Relaxed structures from a DFT study of the reaction O-Hf(MeCp)2(OMe)* + H2O + H2O → O-Hf(MeCp)2(OH)* + MeOH + H2O (co-reactant's ligand exchange; following O-H* + Hf(MeCp)2Me(OMe) → O-Hf(MeCp)2(OMe)* + CH4; the grafted Hf is bonded to one O of the surface) on α-cristobalite SiO2(101) with 4.9 single silanols per nm²

They can include metastable forms and reference structures, such as a clean host or a free molecule. Learned potentials proposed many of the starting structures, and made any amorphous part.

A slab (C13H36HfO67Si32), relaxed in r2SCAN+rVV10 with the first 40 atoms held:
149
Lattice="12.8567 0 0 -2.0524 12.6918 0 0 0 27.5" pbc="T T F"
H 7.08 2.814 6
H 3.353 5.987 6
H -0.375 9.16 6
H 8.755 12.333 6
H 1.73 0.184 6.474
H 10.859 3.357 6.474
H 7.132 6.53 6.474
H 3.405 9.703 6.474
O 5.86 1.102 7.332
O 2.133 4.275 7.332
O 11.262 7.448 7.332
O 7.535 10.621 7.332
Si 6.589 2.542 7.355
Si 2.862 5.715 7.355
Si -0.866 8.888 7.355
Si 8.264 12.061 7.355
Si 2.254 0.295 7.843
O 9.267 0.518 7.773
Si 11.383 3.467 7.843
O 5.539 3.691 7.773
Si 7.656 6.64 7.843
O 1.812 6.864 7.773
Si 3.929 9.813 7.843
O 10.941 10.037 7.773
O 0 2.816 7.898
O 9.129 5.989 7.898
O 5.402 9.162 7.898
O 1.675 12.335 7.898
Si 5.232 0.017 8.345
O 2.383 1.84 8.29
Si 1.505 3.19 8.345
O 11.512 5.013 8.29
Si 10.634 6.363 8.345
O 7.785 8.186 8.29
Si 6.907 9.536 8.345
O 4.058 11.358 8.29
O 7.806 2.577 8.414
O 4.078 5.75 8.414
O 0.351 8.923 8.414
O 9.481 12.096 8.414
Si 9.107 1.725 8.835
Si 10.777 11.239 8.849
O 10.411 2.676 8.863
Si 5.378 4.891 8.854
O 6.68 5.847 8.864
Si 1.648 8.066 8.858
O 2.954 9.018 8.864
O -0.774 12.191 8.865
O 5.273 0.612 9.845
O 1.523 3.783 9.846
O 10.681 7.02 9.814
O 6.919 10.15 9.842
O 8.899 1.15 10.318
O 10.545 10.672 10.341
O 5.196 4.312 10.352
O 1.441 7.515 10.364
O 9.271 5.29 11.176
Si 10.02 6.721 11.247
Si 4.627 0.362 11.3
Si 0.908 3.542 11.314
O 5.462 8.509 11.289
Si 6.284 9.905 11.306
O 1.755 11.656 11.294
O 0.152 2.116 11.382
O 3.621 1.589 11.615
O -0.123 4.738 11.642
O 8.956 7.879 11.603
O 5.297 11.119 11.692
Si 9.428 1.354 11.827
Si 5.708 4.505 11.879
Si 1.937 7.677 11.9
Si 11.068 10.813 11.864
O 10.876 0.662 11.993
O -0.319 10.17 11.993
O 7.194 3.904 12.077
O 3.407 7.041 12.075
O 9.601 2.91 12.231
Si 8.74 4.273 12.325
O 5.788 6.063 12.282
O -1.671 12.357 12.335
Si 12.387 1.039 12.417
O 2.094 3.588 12.417
O 11.177 6.744 12.375
Si 4.944 7.435 12.391
O 2.046 9.226 12.355
O 7.46 9.862 12.421
Si 1.191 10.597 12.389
O 5.758 0.348 12.452
O 8.344 0.654 12.774
Si 3.414 2.713 12.76
O 4.701 3.682 12.844
Si -0.37 5.88 12.764
Si 8.785 9.001 12.756
O 10.043 10.007 12.816
Si 5.087 12.267 12.826
O 0.904 6.869 12.852
O 8.927 4.99 13.781
O 12.504 1.702 13.904
O 5.199 7.989 13.89
O 1.305 11.215 13.887
H 1.212 12.167 14.003
H 9.83 5.002 14.131
H 5.045 8.91 14.126
O 3.188 1.944 14.182
O -0.743 5.176 14.186
H 8.521 7.305 14.172
O 8.648 8.263 14.205
H 8.101 11.619 14.18
H -0.404 4.288 14.342
O 5.049 11.653 14.294
H 12.057 1.2 14.609
H 2.318 2.045 14.58
H 8.727 1.054 15.001
C 8.253 12.171 15.098
H -1.638 11.373 15.152
H 5.209 1.007 15.313
H 3.135 9.455 15.387
C 9.419 0.488 15.616
H 10.145 10.066 15.606
H 7.872 8.622 15.879
C 10.472 11.067 15.892
C 9.332 12.035 15.976
H 3.894 8.063 16.187
Hf 5.435 11.755 16.245
C 5.622 0.704 16.264
C 3.702 9.135 16.27
O 4.927 9.832 16.376
H 6.441 8.714 16.453
H 7.221 2.205 16.619
O 7.38 8.669 16.717
C 10.026 1.007 16.798
H 2.379 11.58 16.758
H 10.985 10.992 16.853
C 11.2 0.294 17.029
C 6.68 1.332 16.951
C 3.161 12.274 17.03
H 3.077 9.305 17.151
H 9.642 1.816 17.404
H 7.264 10.099 17.359
O 6.96 11.026 17.641
H 7.754 11.606 17.639
H 11.875 0.427 17.866
C 6.92 0.603 18.143
C 3.952 12.22 18.21
H 7.691 0.809 18.871
H 3.368 10.308 19.001
C 3.853 11.228 19.322
H 4.839 10.974 19.713
H 3.263 11.641 20.145

A slab (C13H36HfO67Si32), relaxed in r2SCAN+rVV10 with the first 40 atoms held:
149
Lattice="12.8567 0 0 -2.0524 12.6918 0 0 0 27.5" pbc="T T F"
H 7.08 2.814 6
H 3.353 5.987 6
H -0.375 9.16 6
H 8.755 12.333 6
H 1.73 0.184 6.474
H 10.859 3.357 6.474
H 7.132 6.53 6.474
H 3.405 9.703 6.474
O 5.86 1.102 7.332
O 2.133 4.275 7.332
O 11.262 7.448 7.332
O 7.535 10.621 7.332
Si 6.589 2.542 7.355
Si 2.862 5.715 7.355
Si -0.866 8.888 7.355
Si 8.264 12.061 7.355
Si 2.254 0.295 7.843
O 9.267 0.518 7.773
Si 11.383 3.467 7.843
O 5.539 3.691 7.773
Si 7.656 6.64 7.843
O 1.812 6.864 7.773
Si 3.929 9.813 7.843
O 10.941 10.037 7.773
O 0 2.816 7.898
O 9.129 5.989 7.898
O 5.402 9.162 7.898
O 1.675 12.335 7.898
Si 5.232 0.017 8.345
O 2.383 1.84 8.29
Si 1.505 3.19 8.345
O 11.512 5.013 8.29
Si 10.634 6.363 8.345
O 7.785 8.186 8.29
Si 6.907 9.536 8.345
O 4.058 11.358 8.29
O 7.806 2.577 8.414
O 4.078 5.75 8.414
O 0.351 8.923 8.414
O 9.481 12.096 8.414
Si 9.102 1.721 8.839
Si 5.382 4.891 8.847
Si 10.775 11.235 8.846
O 10.411 2.669 8.866
O 6.679 5.852 8.863
Si 1.652 8.066 8.86
O 2.953 9.023 8.861
O -0.778 12.192 8.869
O 5.266 0.66 9.819
O 10.697 7.026 9.811
O 6.891 10.196 9.826
O 1.506 3.775 9.852
O 8.872 1.142 10.324
O 5.24 4.275 10.334
O 10.537 10.632 10.324
O 1.5 7.5 10.368
O 9.355 5.289 11.207
Si 4.671 0.424 11.295
Si 10.073 6.737 11.263
O 5.536 8.531 11.297
Si 6.305 9.954 11.313
O 1.855 11.695 11.328
Si 0.962 3.601 11.36
O 0.195 2.182 11.512
O 3.648 1.626 11.643
O 9 7.89 11.618
O -0.05 4.804 11.706
Si 9.475 1.317 11.808
Si 5.803 4.507 11.835
Si -1.733 10.769 11.823
O 5.302 11.13 11.773
O 10.935 0.629 11.878
Si 2.015 7.713 11.895
O -0.251 10.15 11.889
O 7.281 3.895 12.062
O 3.482 7.072 12.118
O 9.67 2.87 12.214
O 5.897 6.078 12.162
O -1.612 12.326 12.249
Si 8.831 4.247 12.335
O 2.138 9.274 12.284
O 5.869 0.503 12.372
Si 12.427 0.98 12.374
O 2.199 3.671 12.4
O 11.233 6.795 12.382
Si 5.034 7.428 12.374
O 7.538 9.955 12.365
Si 1.229 10.612 12.362
Si 8.809 9.04 12.741
O 8.477 0.588 12.836
Si 3.496 2.777 12.768
O 4.804 3.727 12.838
Si -0.303 5.963 12.818
O 10.128 9.977 12.829
O 0.976 6.95 12.872
Si 5.106 12.328 12.855
O 9.036 4.912 13.808
O 1.093 11.216 13.845
O 5.262 7.97 13.887
O 12.42 1.438 13.955
O 3.196 2.16 14.234
H 9.938 4.892 14.159
H 6.188 8.037 14.159
O 8.431 8.352 14.172
O -0.675 5.337 14.26
H 1.77 11.722 14.33
O 4.831 11.838 14.346
H 6.782 2.43 14.426
H 8.825 7.492 14.357
H 12.387 0.708 14.58
H 3.791 1.508 14.665
H -0.027 4.745 14.703
H 0.38 2.716 14.867
H 2.998 9.192 14.872
H 1.802 3.205 15.066
H 8.996 1.113 15.19
C 7.015 2.105 15.431
O 0.891 3.395 15.351
O 4.412 0.117 15.716
H 4.715 3.562 15.665
H 5.546 9.588 15.747
C 8.195 1.425 15.841
H 2.392 0.493 15.936
C 2.661 9.26 15.906
H 1.659 9.685 15.914
Hf 4.311 12.451 16.169
H 2.595 8.239 16.292
C 3.211 0.014 16.478
C 6.213 2.336 16.572
C 4.968 3.155 16.642
C 5.024 10.062 16.562
H 0.889 11.658 16.637
C 3.623 10.049 16.731
H 4.106 2.597 17.014
H 1.038 2.701 17.076
C 8.107 1.205 17.228
H 5.124 3.994 17.325
H 3.306 0.512 17.445
C 5.602 10.859 17.574
C 6.864 1.73 17.674
H 6.657 11.042 17.707
H 8.847 0.722 17.845
O 1.205 2.198 17.893
C 3.338 10.849 17.873
H 2.356 11.034 18.282
C 4.553 11.339 18.398
H 0.793 2.72 18.585
H 6.507 1.745 18.693
H 4.661 11.967 19.268

A slab (C13H36HfO67Si32), relaxed in r2SCAN+rVV10 with the first 40 atoms held:
149
Lattice="12.8567 0 0 -2.0524 12.6918 0 0 0 27.5" pbc="T T F"
H 7.08 2.814 6
H 3.353 5.987 6
H -0.375 9.16 6
H 8.755 12.333 6
H 1.73 0.184 6.474
H 10.859 3.357 6.474
H 7.132 6.53 6.474
H 3.405 9.703 6.474
O 5.86 1.102 7.332
O 2.133 4.275 7.332
O 11.262 7.448 7.332
O 7.535 10.621 7.332
Si 6.589 2.542 7.355
Si 2.862 5.715 7.355
Si -0.866 8.888 7.355
Si 8.264 12.061 7.355
Si 2.254 0.295 7.843
O 9.267 0.518 7.773
Si 11.383 3.467 7.843
O 5.539 3.691 7.773
Si 7.656 6.64 7.843
O 1.812 6.864 7.773
Si 3.929 9.813 7.843
O 10.941 10.037 7.773
O 0 2.816 7.898
O 9.129 5.989 7.898
O 5.402 9.162 7.898
O 1.675 12.335 7.898
Si 5.232 0.017 8.345
O 2.383 1.84 8.29
Si 1.505 3.19 8.345
O 11.512 5.013 8.29
Si 10.634 6.363 8.345
O 7.785 8.186 8.29
Si 6.907 9.536 8.345
O 4.058 11.358 8.29
O 7.806 2.577 8.414
O 4.078 5.75 8.414
O 0.351 8.923 8.414
O 9.481 12.096 8.414
Si 9.105 1.725 8.839
Si 5.375 4.891 8.848
Si 10.777 11.239 8.849
O 10.411 2.674 8.865
O 6.681 5.842 8.866
Si 1.651 8.067 8.856
O 2.954 9.02 8.862
O -0.774 12.192 8.865
O 5.276 0.629 9.837
O 1.513 3.778 9.848
O 10.707 6.992 9.826
O 6.937 10.139 9.846
O 8.881 1.169 10.329
O 5.153 4.303 10.336
O 10.547 10.677 10.343
O 1.465 7.52 10.364
O 9.282 5.297 11.219
Si 4.642 0.371 11.294
Si 0.921 3.558 11.33
Si 10.069 6.711 11.273
O 5.501 8.496 11.311
Si 6.314 9.894 11.315
O 1.771 11.667 11.279
O 0.163 2.134 11.427
O 3.632 1.587 11.63
O 9.015 7.888 11.601
O -0.104 4.756 11.664
O 5.325 11.114 11.674
Si 9.426 1.345 11.836
Si 5.707 4.482 11.844
Si 1.972 7.7 11.894
Si 11.085 10.821 11.86
O 10.88 0.659 11.954
O 7.184 3.836 11.963
O -0.299 10.18 11.972
O 3.437 7.053 12.08
O 9.581 2.898 12.284
Si 8.703 4.253 12.303
O 5.822 6.036 12.252
O 2.087 9.254 12.337
O -1.662 12.365 12.336
O 5.789 0.359 12.427
Si 12.38 1.037 12.425
O 2.13 3.612 12.407
O 11.207 6.713 12.416
Si 4.982 7.41 12.401
O 7.493 9.857 12.43
Si 1.208 10.608 12.373
O 8.373 0.622 12.803
Si 3.428 2.719 12.764
O 4.724 3.68 12.849
Si -0.306 5.892 12.809
Si 8.823 9.001 12.757
O 10.073 10.017 12.826
Si 5.097 12.252 12.81
O 0.93 6.927 12.852
O 8.832 5.036 13.735
O 12.414 1.663 13.929
O 5.261 7.911 13.911
O 1.31 11.228 13.872
H 1.112 12.164 13.994
H 8.771 7.267 14.138
O 3.193 1.935 14.176
O 8.684 8.23 14.191
H 8.085 11.678 14.204
H 12.158 4.29 14.308
O -0.43 5.213 14.272
H 5.01 8.777 14.262
O 5.005 11.616 14.263
H 8.661 4.551 14.545
H 11.945 1.135 14.6
H 2.464 2.235 14.724
H 8.574 0.937 15.188
H -1.78 11.384 15.158
C 8.17 12.129 15.184
H 5.066 0.824 15.374
H 2.837 9.171 15.357
H 7.749 8.386 15.72
H 10.129 10.014 15.695
C 9.259 0.331 15.773
C 10.404 11.039 15.95
H 3.712 7.8 16.068
O 4.714 9.598 16.143
C 9.209 11.932 16.097
H 6.29 8.344 16.202
C 3.502 8.867 16.175
Hf 5.26 11.518 16.217
C 5.437 0.44 16.312
O 7.204 8.354 16.53
H 2.181 11.283 16.589
H 7.014 1.904 16.874
H 10.98 11.013 16.876
C 9.783 0.726 17.041
C 2.949 11.948 16.958
C 6.463 1.003 17.099
H 2.975 9.021 17.12
C 10.976 0.037 17.249
H 7.053 9.739 17.216
O 6.763 10.659 17.541
H 7.563 11.227 17.614
H 9.338 1.441 17.718
H 11.604 0.099 18.128
C 6.649 0.175 18.235
C 3.685 11.791 18.166
H 4.174 9.822 18.912
H 7.38 0.323 19.017
H 2.523 10.348 19.246
C 3.556 10.687 19.168
H 3.876 11.031 20.151

A slab (C13H36HfO67Si32), relaxed in r2SCAN+rVV10 with the first 40 atoms held:
149
Lattice="12.8567 0 0 -2.0524 12.6918 0 0 0 27.5" pbc="T T F"
H 7.08 2.814 6
H 3.353 5.987 6
H -0.375 9.16 6
H 8.755 12.333 6
H 1.73 0.184 6.474
H 10.859 3.357 6.474
H 7.132 6.53 6.474
H 3.405 9.703 6.474
O 5.86 1.102 7.332
O 2.133 4.275 7.332
O 11.262 7.448 7.332
O 7.535 10.621 7.332
Si 6.589 2.542 7.355
Si 2.862 5.715 7.355
Si -0.866 8.888 7.355
Si 8.264 12.061 7.355
Si 2.254 0.294 7.843
O 9.266 0.518 7.774
Si 11.383 3.467 7.843
O 5.539 3.691 7.774
Si 7.656 6.64 7.843
O 1.812 6.864 7.774
Si 3.929 9.813 7.843
O 10.942 10.037 7.774
O 0 2.816 7.898
O 9.129 5.989 7.898
O 5.402 9.162 7.898
O 1.675 12.335 7.898
Si 5.232 0.017 8.345
O 2.383 1.84 8.29
Si 1.505 3.19 8.345
O 11.512 5.013 8.29
Si 10.634 6.363 8.345
O 7.785 8.186 8.29
Si 6.907 9.536 8.345
O 4.058 11.358 8.29
O 7.806 2.577 8.414
O 4.078 5.75 8.414
O 0.351 8.923 8.414
O 9.48 12.096 8.414
Si 9.103 1.721 8.838
Si 5.382 4.891 8.846
O 10.41 2.671 8.866
O 6.678 5.853 8.864
Si 1.652 8.066 8.857
O 2.953 9.022 8.863
Si 10.775 11.236 8.85
O -0.775 12.19 8.867
O 5.257 0.651 9.826
O 1.526 3.806 9.843
O 10.683 7.016 9.816
O 6.892 10.191 9.827
O 8.872 1.132 10.318
O 5.24 4.267 10.33
O 10.541 10.646 10.334
O 1.492 7.494 10.362
O 9.312 5.284 11.212
Si 4.655 0.402 11.298
O 0.202 2.112 11.334
Si 0.94 3.553 11.325
Si 10.051 6.724 11.264
O 5.522 8.515 11.28
Si 6.292 9.937 11.304
O 1.85 11.665 11.321
O 8.992 7.885 11.628
O 3.63 1.595 11.663
O -0.09 4.734 11.713
Si 9.461 1.307 11.806
Si 5.776 4.496 11.84
Si 11.105 10.791 11.844
O 5.28 11.11 11.753
O 10.917 0.623 11.912
Si 1.996 7.686 11.893
O -0.273 10.161 11.929
O 7.249 3.88 12.101
O 3.469 7.06 12.119
O 9.639 2.861 12.213
O 5.881 6.067 12.163
Si 12.424 1.016 12.339
Si 8.804 4.238 12.343
O 2.105 9.244 12.303
O -1.633 12.341 12.277
O 5.845 0.472 12.387
O 2.135 3.594 12.42
O 11.217 6.754 12.378
Si 5.021 7.419 12.365
O 7.511 9.94 12.37
Si 1.22 10.598 12.37
Si 8.793 9.04 12.746
O 8.453 0.57 12.821
Si 3.463 2.747 12.787
O 4.751 3.73 12.827
Si -0.323 5.913 12.808
O 10.105 9.982 12.831
Si 5.093 12.3 12.841
O 0.963 6.892 12.851
O 12.491 1.68 13.814
O 9.037 4.891 13.819
O 5.259 7.97 13.874
O 1.133 11.217 13.856
H 9.959 4.917 14.119
H 6.189 8.038 14.133
O 8.412 8.353 14.179
O 3.218 2.144 14.27
O -0.703 5.32 14.265
H 1.848 11.692 14.306
O 4.84 11.792 14.333
H 6.902 2.343 14.387
H 8.825 7.506 14.375
H 11.935 1.439 14.584
H 3.841 1.502 14.662
H 0.603 2.778 14.735
H -0.063 4.735 14.73
H 3.053 9.18 14.87
H 9.082 0.954 15.125
C 7.148 2.03 15.393
O 0.827 3.415 15.447
H 1.791 3.374 15.472
H 4.891 3.535 15.634
H 5.612 9.544 15.724
O 4.499 0.11 15.795
C 8.316 1.321 15.79
C 2.724 9.241 15.907
H 1.727 9.678 15.926
H 2.471 0.451 15.961
Hf 4.394 12.404 16.171
O 11.473 1.749 16.285
H 2.646 8.216 16.281
H 10.631 2.203 16.401
H 12.161 2.423 16.403
C 6.377 2.299 16.545
C 5.102 10.017 16.547
C 1.232 12.672 16.518
C 5.142 3.132 16.613
C 3.702 10.011 16.732
H 0.971 11.62 16.662
H 4.281 2.569 16.978
C 8.252 1.129 17.184
H 5.3 3.97 17.296
H 3.359 0.459 17.501
C 7.034 1.695 17.645
C 5.696 10.805 17.556
H 6.754 10.981 17.676
H 8.99 0.628 17.79
C 3.435 10.806 17.881
H 2.459 10.994 18.302
C 4.659 11.288 18.394
H 6.7 1.736 18.672
H 4.782 11.91 19.267

A slab (C13H32HfO65Si32), relaxed in r2SCAN+rVV10 with the first 40 atoms held:
143
Lattice="12.8567 0 0 -2.0524 12.6918 0 0 0 27.5" pbc="T T F"
H 7.08 2.814 6
H 3.353 5.987 6
H -0.375 9.16 6
H 8.755 12.333 6
H 1.73 0.184 6.474
H 10.859 3.357 6.474
H 7.132 6.53 6.474
H 3.405 9.703 6.474
O 5.86 1.102 7.332
O 2.133 4.275 7.332
O 11.262 7.448 7.332
O 7.535 10.621 7.332
Si 6.589 2.542 7.355
Si 2.862 5.715 7.355
Si -0.866 8.888 7.355
Si 8.264 12.061 7.355
Si 2.254 0.294 7.843
O 9.266 0.518 7.774
Si 11.383 3.467 7.843
O 5.539 3.691 7.774
Si 7.656 6.64 7.843
O 1.812 6.864 7.774
Si 3.929 9.813 7.843
O 10.942 10.037 7.774
O 0 2.816 7.898
O 9.129 5.989 7.898
O 5.402 9.162 7.898
O 1.675 12.335 7.898
Si 5.232 0.017 8.345
O 2.383 1.84 8.29
Si 1.505 3.19 8.345
O 11.512 5.013 8.29
Si 10.634 6.363 8.345
O 7.785 8.186 8.29
Si 6.907 9.536 8.345
O 4.058 11.358 8.29
O 7.806 2.577 8.414
O 4.078 5.75 8.414
O 0.351 8.923 8.414
O 9.48 12.096 8.414
Si 9.104 1.721 8.836
Si 10.774 11.239 8.849
O 10.409 2.673 8.866
Si 5.38 4.895 8.852
O 6.683 5.848 8.864
Si 1.649 8.067 8.858
O 2.955 9.016 8.864
O -0.774 12.188 8.866
O 5.293 0.615 9.844
O 10.644 6.998 9.83
O 6.953 10.176 9.82
O 1.547 3.765 9.858
O 8.875 1.116 10.306
O 10.517 10.679 10.34
O 5.202 4.344 10.359
O 1.44 7.525 10.367
O 5.532 8.474 11.226
O 1.773 11.635 11.247
Si 4.649 0.338 11.296
O 0.105 2.104 11.316
Si 0.924 3.501 11.322
O 9.293 5.286 11.28
Si 10.034 6.725 11.297
Si 6.306 9.898 11.264
O 3.647 1.562 11.627
O 5.264 11.075 11.612
O -0.072 4.721 11.667
O 8.991 7.892 11.688
Si 9.402 1.288 11.816
Si 5.715 4.527 11.884
Si 1.954 7.687 11.897
O -0.32 10.166 11.925
Si 11.068 10.82 11.852
O 10.857 0.599 11.976
O 3.437 7.072 12.042
O 7.186 3.895 12.084
O 9.565 2.842 12.223
O 5.804 6.077 12.33
Si 1.178 10.599 12.346
O -1.658 12.368 12.32
Si 12.366 1.03 12.365
Si 8.738 4.224 12.374
O 11.231 6.74 12.382
Si 4.971 7.459 12.361
O 2.046 9.236 12.366
O 7.473 9.908 12.38
O 5.772 0.297 12.459
O 2.076 3.455 12.464
O 8.354 0.551 12.783
Si 3.454 2.673 12.789
O 4.685 3.718 12.832
Si -0.324 5.871 12.779
Si 8.787 9.056 12.802
O 10.068 10.037 12.846
Si 5.083 12.166 12.802
O 0.953 6.858 12.859
O 12.435 1.746 13.829
O 5.203 8.121 13.832
O 1.241 11.258 13.828
O 8.894 4.81 13.88
H 5.018 9.065 13.944
H 0.988 12.183 13.929
O 3.322 1.928 14.233
H 6.58 2.354 14.224
H 9.784 5.042 14.174
O -0.685 5.178 14.208
O 5.045 11.428 14.216
O 8.597 8.465 14.298
H 7.889 11.739 14.282
H -0.305 4.309 14.372
H 7.796 7.952 14.442
H 12.033 1.273 14.566
H 4.141 1.79 14.722
H 9.411 1.586 14.971
C 6.666 2.389 15.316
C 7.73 12.103 15.285
C 9.498 0.748 15.649
H 7.643 2.822 15.555
H 2.624 10.524 15.569
H 5.898 3.072 15.7
O 6.494 1.11 15.867
Hf 5.34 12.079 16.11
H 4.712 8.971 16.28
H 3.561 0.056 16.449
C 3.26 10.662 16.431
H 7.883 10.251 16.502
C 7.692 11.313 16.454
C 4.372 9.857 16.796
C 9.31 0.803 17.059
C 4.13 0.067 17.378
C 3.139 11.713 17.362
H 4.554 1.064 17.508
C 7.413 12.18 17.545
H 9.677 2.841 17.619
H 7.99 2.365 17.754
C 9.016 2.015 17.886
C 4.944 10.413 17.955
H 1.376 12.579 18.196
C 4.212 11.583 18.287
H 5.802 10.028 18.484
H 7.338 11.895 18.584
H 9.16 1.798 18.945
H 4.403 12.239 19.125

A slab (C13H32HfO65Si32), relaxed in r2SCAN+rVV10 with the first 40 atoms held:
143
Lattice="12.8567 0 0 -2.0524 12.6918 0 0 0 27.5" pbc="T T F"
H 7.08 2.814 6
H 3.353 5.987 6
H -0.375 9.16 6
H 8.755 12.333 6
H 1.73 0.184 6.474
H 10.859 3.357 6.474
H 7.132 6.53 6.474
H 3.405 9.703 6.474
O 5.86 1.102 7.332
O 2.133 4.275 7.332
O 11.262 7.448 7.332
O 7.535 10.621 7.332
Si 6.589 2.542 7.355
Si 2.862 5.715 7.355
Si -0.866 8.888 7.355
Si 8.264 12.061 7.355
Si 2.254 0.294 7.843
O 9.266 0.518 7.774
Si 11.383 3.467 7.843
O 5.539 3.691 7.774
Si 7.656 6.64 7.843
O 1.812 6.864 7.774
Si 3.929 9.813 7.843
O 10.942 10.037 7.774
O 0 2.816 7.898
O 9.129 5.989 7.898
O 5.402 9.162 7.898
O 1.675 12.335 7.898
Si 5.232 0.017 8.345
O 2.383 1.84 8.29
Si 1.505 3.19 8.345
O 11.512 5.013 8.29
Si 10.634 6.363 8.345
O 7.785 8.186 8.29
Si 6.907 9.536 8.345
O 4.058 11.358 8.29
O 7.806 2.577 8.414
O 4.078 5.75 8.414
O 0.351 8.923 8.414
O 9.48 12.096 8.414
Si 9.109 1.722 8.846
Si 5.378 4.89 8.848
Si 10.775 11.236 8.849
O 10.408 2.68 8.863
O 6.678 5.849 8.864
Si 1.651 8.066 8.858
O 2.953 9.021 8.863
O -0.774 12.187 8.867
O 5.256 0.643 9.828
O 1.544 3.83 9.826
O 10.675 7.011 9.82
O 6.875 10.183 9.831
O 8.951 1.147 10.345
O 5.201 4.27 10.33
O 10.523 10.656 10.334
O 1.479 7.501 10.365
O 0.136 2.133 11.239
O 9.205 5.347 11.208
Si 4.621 0.415 11.289
Si 0.894 3.563 11.272
Si 10.003 6.756 11.257
O 5.472 8.549 11.312
Si 6.258 9.966 11.31
O 1.815 11.678 11.331
O 3.59 1.622 11.598
O -0.14 4.755 11.616
O 8.986 7.957 11.599
O 5.264 11.165 11.735
Si 11.077 10.825 11.844
Si 9.454 1.379 11.864
Si 5.698 4.504 11.852
Si 1.949 7.697 11.907
O -0.311 10.177 11.941
O 10.915 0.751 12.129
O 7.17 3.893 12.116
O 9.583 2.948 12.23
O 5.812 6.077 12.165
O 3.42 7.08 12.158
O -1.634 12.384 12.241
Si 8.713 4.301 12.347
O 2.051 9.253 12.322
O 5.794 0.501 12.394
Si 12.473 1.084 12.366
O 2.049 3.586 12.407
O 11.159 6.748 12.389
Si 4.974 7.441 12.388
O 7.473 9.974 12.379
Si 1.18 10.617 12.386
Si -0.373 5.892 12.748
Si 8.766 9.084 12.743
O 8.399 0.641 12.827
Si 3.383 2.737 12.755
O 4.661 3.734 12.83
O 0.896 6.888 12.838
O 10.062 10.047 12.841
Si 5.06 12.345 12.837
O -0.14 1.746 13.84
O 8.921 4.99 13.813
O 5.23 7.974 13.9
O 1.084 11.238 13.867
H 6.163 8.053 14.147
H 0.774 1.702 14.155
O 3.07 2.045 14.187
H 9.82 4.938 14.165
O -0.722 5.176 14.173
O 8.399 8.355 14.158
H -0.34 4.306 14.327
H 8.753 7.469 14.294
H 1.792 11.704 14.344
O 4.815 11.816 14.322
H 6.903 2.346 14.377
H 3.715 1.442 14.604
H 3.035 9.229 14.838
H 9.088 1.027 15.234
C 7.107 2.043 15.395
H 4.794 3.48 15.506
H 5.622 9.582 15.706
O 4.451 0.08 15.773
C 8.269 1.361 15.852
C 2.731 9.24 15.884
H 1.722 9.647 15.945
H 2.453 0.501 16.07
H 2.693 8.199 16.218
Hf 4.361 12.415 16.163
C 6.275 2.305 16.504
C 5.027 3.119 16.506
C 5.102 10.039 16.532
C 1.223 12.667 16.56
C 3.702 10.01 16.715
H 0.924 11.622 16.682
H 4.162 2.565 16.873
C 8.141 1.179 17.241
H 5.157 3.99 17.154
C 5.683 10.83 17.547
H 3.422 0.415 17.552
C 6.889 1.72 17.639
H 6.738 11.023 17.668
H 8.86 0.705 17.889
C 3.423 10.793 17.87
H 2.444 10.962 18.29
C 4.638 11.291 18.387
H 6.505 1.758 18.649
H 4.75 11.911 19.262
